Relaxed structures from a DFT study of interstitial O near the interface of amorphous Al2O3 on amorphous InGaZnO4

They can include metastable forms and reference structures, such as a clean host or a free molecule. Learned potentials proposed many of the starting structures, and made any amorphous part.

A periodic cell (Al104Ga40In40O317Zn40, charge -2), relaxed in HSE06:
541
Lattice="11 11 0 -11 11 0 0 0 25.6374" pbc="T T T"
O -3.411 9.488 0.25
O 7.591 9.474 0.241
O 0.252 20.909 0.23
Ga -2.722 3.749 0.293
O 0.276 9.922 0.254
Ga -2.708 14.786 0.279
In 2.594 3.965 0.488
In 2.583 14.96 0.488
O -5.3 7.205 0.631
O 5.705 7.198 0.633
Zn -4.151 11.247 0.569
Zn 6.843 11.225 0.576
Zn -7.399 11.546 0.676
Zn 3.609 11.533 0.672
O -2.011 5.331 1.024
O -2.031 16.368 1.035
Ga -5.311 5.32 1.073
In -0.035 6.131 1.141
In -7.426 7.535 1.076
In 3.585 7.533 1.088
O 1.392 7.709 1.115
In -1.579 9.091 1.097
Ga -5.308 16.318 1.089
In -0.048 17.139 1.123
O 1.384 18.71 1.1
In -1.591 20.078 1.117
O 5.893 14.23 1.177
O -5.123 14.254 1.167
O 3.838 5.416 1.291
O 3.838 16.412 1.284
O -7.645 9.76 1.526
O 3.367 9.754 1.537
O -1.965 2.682 1.599
Zn -0.045 2.869 1.63
O -7.943 13.233 1.603
O 3.075 13.219 1.597
O -1.935 13.713 1.572
Zn -0.025 13.887 1.622
O 0.381 0.945 1.709
O 0.411 11.97 1.721
Zn 1.501 9.644 1.834
Zn -9.514 9.656 1.806
O 5.605 11.335 2.103
O -5.402 11.351 2.092
O 0.884 4.458 2.207
O 0.906 15.484 2.173
O -1.28 7.504 2.517
Ga -5.168 13.093 2.543
O -1.268 18.51 2.549
O -2.096 10.477 2.644
Ga 5.844 13.073 2.561
O 8.863 10.456 2.673
O -4.6 5.591 2.852
Zn -2.544 5.775 2.873
O -4.606 16.597 2.878
Zn -2.55 16.8 2.896
O -6.635 7.744 3.085
O 4.361 7.737 3.111
Ga -0.529 11.289 3.132
Ga 10.43 11.283 3.122
In -6.584 9.924 3.361
In 4.417 9.914 3.378
Ga -8.093 13.029 3.405
Ga 2.912 12.991 3.394
Zn -2.185 2.817 3.518
O 0.514 9.714 3.53
Zn -2.168 13.831 3.491
O 0.501 20.724 3.507
O 1.175 6.704 3.722
O 1.191 17.73 3.729
O -3.83 12.921 3.793
Ga -0.159 7.946 3.933
O 7.145 12.904 3.868
O -6.349 13.674 3.868
O 4.647 13.653 3.871
Ga 1.399 15.865 3.94
Ga 1.353 4.836 3.986
O -8.007 11.326 4.008
O 2.975 11.296 4.037
Zn -5.959 15.694 4.049
Zn 5.041 15.673 3.995
Ga -0.144 18.967 3.965
O -1.792 4.546 4.212
O -1.767 15.55 4.207
In -4.89 7.404 4.258
In 6.093 7.397 4.325
O -4.784 9.475 4.275
O 6.196 9.469 4.326
O 1.722 13.977 4.324
O -0.921 1.521 4.389
O 1.703 2.955 4.383
Zn 2.975 7.121 4.362
In -3.329 10.933 4.422
O -0.9 12.525 4.4
Zn 2.997 18.141 4.357
In 7.66 10.917 4.516
O 3.228 5.162 4.589
O 3.253 16.178 4.559
O -3.051 6.983 5.047
Zn -9.25 10.208 4.998
Zn 1.75 10.154 5.066
O -3.04 17.979 5.063
O 3.13 8.83 5.238
O -7.869 8.873 5.188
Ga -5.272 13.347 5.504
Ga 5.735 13.329 5.518
O -4.781 15.141 5.543
O 6.188 15.153 5.523
Zn 0.108 13.754 5.598
Zn 0.106 2.616 5.67
O -0.297 8.048 5.717
O 0.818 15.797 5.802
O -0.225 19.106 5.767
O 0.788 4.787 5.851
In -2.781 5.05 5.916
O 8.944 10.139 5.936
O -2.043 10.193 5.881
In -2.747 16.042 5.923
O 5.15 6.81 6.145
O -5.837 6.864 6.089
O -4.346 11.886 6.059
O 6.598 11.847 6.151
In 2.74 3.943 6.323
In 2.764 14.915 6.267
O 4.133 13.248 6.549
O -6.876 13.251 6.538
Zn 0.366 17.447 6.638
Zn 0.292 6.446 6.659
In -2.219 8.242 6.667
In -2.247 19.202 6.715
O 1.027 10.628 6.825
O -9.957 10.684 6.756
In 4.057 8.314 7.03
In -6.921 8.359 6.97
O 1.455 13.444 7.098
O -1.248 13.474 7.138
O -1.268 2.295 7.212
O 1.466 2.443 7.173
In -0.999 11.364 7.229
Zn -8.271 11.872 7.237
Zn -5.362 5.369 7.329
O -1.598 6.263 7.335
Zn 2.8 11.848 7.307
O -1.499 17.266 7.304
O -6.746 10.448 7.44
In 9.908 11.174 7.449
Zn -5.337 16.371 7.457
O 1.945 18.51 7.529
O 1.836 7.505 7.587
O 4.111 10.336 7.679
Ga 1.008 20.085 7.69
O -3.541 4.383 7.754
O 6.957 8.738 7.825
O -3.943 8.837 7.804
In -4.554 10.876 7.845
O -3.485 15.512 7.782
O 3.966 4.468 7.932
Ga 0.996 9.127 7.929
In 6.229 10.792 7.939
O 3.957 15.526 7.882
Ga -6.559 13.717 8.436
O -0.696 20.011 8.422
O -0.752 8.871 8.465
In 8.021 13.502 8.534
In -2.894 13.628 8.525
Ga 4.381 13.807 8.471
O -2.59 11.39 8.611
O -4.878 12.953 8.593
O 8.201 11.272 8.687
O 5.994 12.915 8.674
In 0.293 14.042 8.741
In 0.207 2.849 8.8
Zn -2.459 5.539 8.957
Zn -2.306 16.629 9.007
O 4.247 8.012 9.106
O -6.683 8.347 9.079
O -5.012 6.069 9.245
O -8.957 9.673 9.241
O -7.642 12.301 9.216
O 3.13 12.618 9.19
Ga -7.123 10.267 9.315
O -0.087 12.012 9.33
Zn 2.268 7.109 9.441
O 1.963 9.695 9.437
O -4.982 16.896 9.426
O -0.329 0.909 9.486
Zn 2.376 18.51 9.513
O -1.516 3.874 9.587
In -4.613 8.106 9.614
O -1.48 14.903 9.599
In 6.511 7.927 9.693
Ga 3.838 9.706 9.767
O 1.622 3.744 9.963
O 5.542 10.417 10.035
O -5.342 10.505 9.966
Zn 1.663 11.507 9.985
O 1.626 14.994 9.961
Ga -0.936 7.926 10.079
O -2.421 18.262 10.082
Ga -0.787 19.1 10.145
O -2.633 7.089 10.198
O -6.399 14.313 10.335
O 0.464 6.769 10.364
Zn -9.932 10.865 10.362
O 4.606 14.459 10.365
Ga 4.808 16.287 10.399
O 0.62 17.961 10.351
Ga 4.782 5.14 10.523
In -1.628 11.325 10.595
Zn 5.846 12.548 10.608
Zn -4.995 12.595 10.579
In 8.978 11.107 10.722
O -3.043 12.896 10.717
O 7.866 12.919 10.726
O 3.18 6.173 10.816
O 3.325 17.406 10.768
Ga -8.117 13.642 10.874
Ga 2.846 13.981 10.979
O -0.407 20.638 11.231
O -1.238 9.377 11.257
O -9.078 12.177 11.489
In -1.904 3.272 11.574
In 1.324 5.124 11.571
O 2.06 12.432 11.593
In -1.915 14.336 11.648
In 1.243 16.357 11.596
O 5.952 8.074 11.716
O 3.477 9.232 11.679
O -7.51 9.351 11.762
Ga -6.666 7.5 11.947
O -4.98 8.443 11.943
O -5.482 5.914 12.05
Zn -3.455 6.444 11.982
Ga 4.216 7.388 12.006
O 7.905 9.908 11.964
Zn 5.843 10.132 12.125
Zn -5.787 10.304 12.076
O 5.191 5.698 12.268
O 5.298 12.058 12.34
O -5.825 12.19 12.261
O -0.092 14.777 12.274
O -0.062 3.381 12.374
O 2.774 3.766 12.407
O 2.866 15.184 12.408
O -0.903 12.006 12.537
O -3.149 15.653 12.536
O -2.809 4.758 12.553
Zn -3.962 17.427 12.6
O 10.171 11.749 12.842
Ga 0.867 1.611 12.873
Ga 0.906 12.25 12.964
Ga -1.154 8.939 13.055
Ga 2.389 9.158 13.243
Ga -0.207 20.917 13.154
O -2.672 7.806 13.264
O 0.578 8.287 13.322
Ga -8.465 9.125 13.323
Zn 4.353 15.799 13.406
O 0.804 19.359 13.443
Zn 4.138 4.529 13.525
O 0.618 5.527 13.54
O 3.175 7.399 13.493
O 3.473 18.426 13.531
O 0.653 16.667 13.627
Ga 7.915 9.158 13.675
Ga 5.987 12.938 13.729
Ga -4.282 8.482 13.824
O 1.54 10.746 13.834
O -9.562 10.768 13.812
Ga -5.095 12.858 13.756
O 7.849 13.213 13.816
O -2.789 18.377 13.808
O -3.243 13.127 13.856
O 5.886 14.767 13.983
Al -3.279 4.071 14.111
O -4.683 10.225 14.096
O -5.262 14.624 14.118
Al 0.045 15.061 14.073
Al 0.04 3.998 14.183
O 6.458 10.141 14.187
Al -3.407 14.968 14.152
O 0.844 13.466 14.291
O 0.881 2.454 14.436
Al 0.713 6.97 14.5
O -1.477 9.979 14.535
O 9.5 9.868 14.58
Al 0.668 18.055 14.63
In -1.693 12.089 14.779
O -1.611 14.902 14.79
O -1.591 3.871 14.913
In 9.292 12.138 14.887
O -3.567 5.573 15.098
O -7.836 9.315 15.116
O 3.095 9.251 15.09
O -3.753 16.397 15.193
O 3.984 5.606 15.278
Al -7.31 7.533 15.347
Al 3.647 7.513 15.325
O -5.222 7.626 15.271
O 4.141 16.696 15.325
O -0.777 7.228 15.44
O 5.37 12.434 15.436
O 5.518 7.501 15.481
O -5.722 12.368 15.466
Al 1.919 10.437 15.601
Al -9.081 10.473 15.58
Al -2.442 17.612 15.564
O -0.748 18.284 15.618
O 1.924 6.778 15.714
Al -4.779 10.911 15.728
Al 6.208 10.89 15.739
O 2.017 17.814 15.705
O 3.063 14.397 15.781
O 3.015 3.378 15.863
Al -5.192 5.724 15.876
Al 5.633 5.742 15.944
Al -2.294 6.474 15.982
Al -1.144 8.957 15.953
Al 1.355 13.538 16.033
O 0.684 15.296 15.966
Al 2.449 16.064 16.035
Al 1.386 2.528 16.148
O 0.634 4.285 16.061
Al 2.414 5.066 16.104
Al -1.176 19.928 16.203
O 8.14 8.261 16.341
O -3.143 11.324 16.256
O 7.867 11.327 16.281
O -8.811 11.986 16.327
O 2.17 12.003 16.278
O 0.47 20.712 16.326
O -2.753 8.21 16.364
O 0.442 9.668 16.362
O -0.537 12.947 16.428
Al -6.418 13.77 16.42
Al 4.588 13.764 16.402
O -0.512 1.909 16.533
Al -1.271 14.673 16.622
Al -1.211 3.617 16.727
O -5.43 9.723 16.83
O 5.729 15.115 16.789
Al 6.448 8.169 16.908
O 5.494 9.762 16.852
O -5.386 15.137 16.882
Al -4.427 8.213 16.966
O -2.077 16.276 17.089
O -2.063 5.208 17.225
O -2.988 13.915 17.175
O -7.062 7.68 17.282
O 8.064 13.87 17.272
O -4.387 6.393 17.427
O 3.813 7.679 17.353
Al -3.741 15.517 17.512
O -4.444 17.361 17.486
Al -3.738 4.397 17.637
O -8.256 10.184 17.735
O 2.686 10.2 17.709
Al -6.802 9.317 17.845
Al 4.129 9.309 17.848
Al 7.884 12.211 17.811
Al -3.12 12.261 17.758
O 2.483 16.231 17.812
O 2.45 5.232 17.873
O -6.751 12.932 17.936
O 4.242 12.959 17.919
O 1.5 13.615 18.015
Al 1.003 20.626 18.038
O 1.51 2.6 18.079
Al 0.942 9.615 18.086
Al 2.587 12.071 18.117
Al -8.377 12.059 18.157
Al 2.69 17.895 18.3
Al 2.649 6.891 18.387
O -0.702 14.578 18.439
O -0.859 20.132 18.426
O -0.686 3.558 18.533
O 1.336 18.984 18.515
O 1.313 7.985 18.605
O -0.83 9.146 18.62
O -4.522 11.588 18.628
O 6.46 11.591 18.638
Al -0.145 12.854 18.619
Al 1.125 15.334 18.623
Al -0.132 1.819 18.671
Al 1.128 4.33 18.699
O -4.231 8.517 18.735
O 6.713 8.52 18.708
O -10.159 11.22 18.823
O 0.821 11.252 18.814
O -1.71 11.909 18.761
O 9.305 11.865 18.79
O 0.115 16.784 18.891
O 0.106 5.787 18.965
Al -3.805 17.819 19.144
Al -3.801 6.809 19.188
Al -1.58 16.105 19.154
Al -0.331 18.467 19.236
Al -1.555 5.093 19.259
Al -0.336 7.495 19.336
O -3.508 15.773 19.3
O -3.533 4.778 19.355
O -2.071 6.865 19.395
O -2.065 17.892 19.355
Al 5.076 12.542 19.457
Al -5.89 12.551 19.459
O -6.443 9.367 19.625
O 4.518 9.37 19.634
Al 9.47 10.315 19.614
Al -1.532 10.392 19.653
Al -4.622 10.01 19.779
Al 6.353 9.987 19.759
O -7.703 11.92 19.905
O 3.293 11.916 19.878
O 3.437 17.771 19.908
O 3.432 6.752 19.97
O 1.879 15.262 20.315
O 1.875 4.252 20.372
O -5.072 6.413 20.364
O 5.951 6.416 20.371
O 0.44 12.969 20.42
O -5.007 13.83 20.437
O 5.957 13.841 20.43
O 0.446 1.93 20.457
O -3.02 10.231 20.5
O 7.981 10.181 20.464
Al -6.167 7.794 20.733
Al 4.832 7.785 20.735
Al -10.024 11.208 20.706
Al 0.959 11.249 20.704
Al -4.814 15.649 20.749
O -8.933 9.765 20.832
O 2.029 9.786 20.845
Al 6.131 15.651 20.799
Al -7.255 10.501 20.922
Al 3.719 10.491 20.92
O -5.452 11.387 20.857
O 5.546 11.39 20.856
O -1.231 15.74 20.898
O -1.236 4.721 20.974
Al 2.933 16.506 21.024
O 0.103 18.53 20.96
O -0.558 21.368 21.044
Al 2.946 5.491 21.085
O 0.085 7.51 21.058
O -0.583 10.451 21.094
O -4.803 8.814 21.445
O 6.174 8.824 21.447
Al 1.3 3.004 21.497
Al 1.296 14.031 21.462
O 4.371 4.584 21.631
O 4.355 15.612 21.625
Al 0.051 5.8 21.838
Al 1.653 8.203 21.788
Al -4.394 12.696 21.798
Al 6.577 12.696 21.788
Al 0.028 16.826 21.752
Al 1.652 19.19 21.754
O -7.395 8.237 22
O 3.597 8.272 22.008
Al -3.405 9.643 22.116
Al 7.584 9.639 22.095
O 1.795 17.3 22.111
O 1.815 6.302 22.17
O -2.723 13.363 22.232
O 8.246 13.364 22.223
O -3.824 4.885 22.303
O -3.799 15.873 22.281
Al -2.149 4.211 22.403
Al -2.11 15.225 22.357
O -10.005 11.468 22.517
O 0.999 11.526 22.517
O -8.311 13.457 22.516
O 2.685 13.499 22.503
O 0.448 3.992 22.649
O 0.409 14.993 22.612
O -7.154 10.93 22.725
O 3.844 10.954 22.718
Al -0.407 21.246 22.845
Al -0.392 10.285 22.869
Al -6.856 14.384 22.904
Al 4.136 14.412 22.91
O -1.945 9.1 22.977
O 9.044 9.093 22.955
O -4.022 11.125 22.971
O 6.982 11.127 22.962
O -1.219 16.98 23.046
O -1.219 5.958 23.111
O -5.378 13.442 23.094
O 5.61 13.459 23.09
O 0.768 8.909 23.286
Al -8.54 11.849 23.307
Al 2.468 11.886 23.302
O 0.748 19.863 23.259
O -5.969 6.466 23.596
O 5.038 6.473 23.575
Al -6.855 7.928 23.631
Al 4.143 7.928 23.63
Al -4.421 5.788 23.715
Al -5.66 10.845 23.674
Al 5.338 10.835 23.663
Al -4.419 16.775 23.683
Al -1.724 18.488 23.748
Al -1.717 7.493 23.765
Al 8.689 12.726 23.836
Al -2.281 12.76 23.855
O 9.98 11.53 24.142
O -1.702 3.545 24.177
O -3.418 7.194 24.188
O 5.37 9.148 24.235
O -5.631 9.151 24.235
O -1.001 11.551 24.176
O -1.683 14.569 24.184
O -3.419 18.181 24.174
Al 0.085 3.92 24.333
Al 0.107 14.929 24.309
O -6.93 14.513 24.667
O 4.068 14.512 24.675
O 2.821 19.053 24.747
O 2.829 8.049 24.76
Al 1.047 8.419 25.018
O -8.856 11.532 24.966
O 2.16 11.538 24.959
Al -5.275 13.687 24.989
Al 5.715 13.67 24.994
Al 1.032 19.403 25.001
O -4.315 4.628 25.09
O 5.175 11.845 25.112
O -5.83 11.856 25.118
O -3.503 12.97 25.141
O 7.49 12.959 25.138
O -4.312 15.626 25.073
O 1.004 5.109 25.226
O -0.732 7.693 25.228
Al -4.437 8.248 25.196
Al 6.565 8.232 25.185
O 1.006 16.13 25.201
O -0.748 18.68 25.219
O 0.532 2.553 25.329
O 0.575 13.573 25.323
Al 0.433 0.734 25.49
Al 0.459 11.748 25.503
